Relaxed surfaces of Ti6N5 (C2/m)

Miller indices refer to the conventional cell with roughly a = 9.4 Å, b = 4.2 Å, c = 6.0 Å, beta = 108.6°. A slab's termination, or an adsorbate's site, needn't be the most stable one. Unless it was free, the lattice is the bulk crystal's, which may come from another functional.

A (201) slab (20 N and 24 Ti atoms, net moment 0.1 μB), relaxed in r2SCAN with the first 18 atoms held:
44
Lattice="4.239 0 0 -2.1195 8.7117 0 0 0 26.4331" pbc="T T F"
N 2.12 8.19 10.919
Ti 0 8.274 10.96
Ti 0 1.545 11.374
N 2.12 1.544 11.435
N 0 3.591 11.941
Ti 2.12 3.591 11.941
N 2.12 5.638 12.446
Ti 0 5.637 12.507
Ti 2.12 7.62 12.921
N 0 7.704 12.962
Ti 2.12 1.031 13.471
N 2.12 3.069 13.98
Ti 0 3.154 14.021
Ti 2.12 5.136 14.434
N 0 5.136 14.496
Ti 0 7.182 15.001
N 2.12 7.182 15.001
N 2.12 0.518 15.506
Ti 0 2.822 7.453
N 0 4.677 7.775
Ti 2.12 4.735 8.067
N 2.12 6.703 8.315
Ti 0 6.661 8.473
N 0 8.696 8.831
Ti 2.12 8.59 8.986
N 0 2.023 9.312
Ti 2.12 1.973 9.386
Ti 0 4.043 9.889
N 2.12 4.099 9.937
Ti 2.12 6.146 10.445
Ti 0 0.499 15.509
Ti 2.12 2.528 15.952
N 0 2.558 15.986
Ti 0 4.591 16.496
N 0 6.676 17.101
Ti 2.12 6.787 17.215
Ti 2.12 0.099 17.441
N 0 0.037 17.538
Ti 0 2.086 17.91
N 2.12 1.998 18.117
Ti 2.12 4.004 18.473
N 0 4.002 18.618
Ti 0 5.861 18.923
N 2.12 5.952 19.088
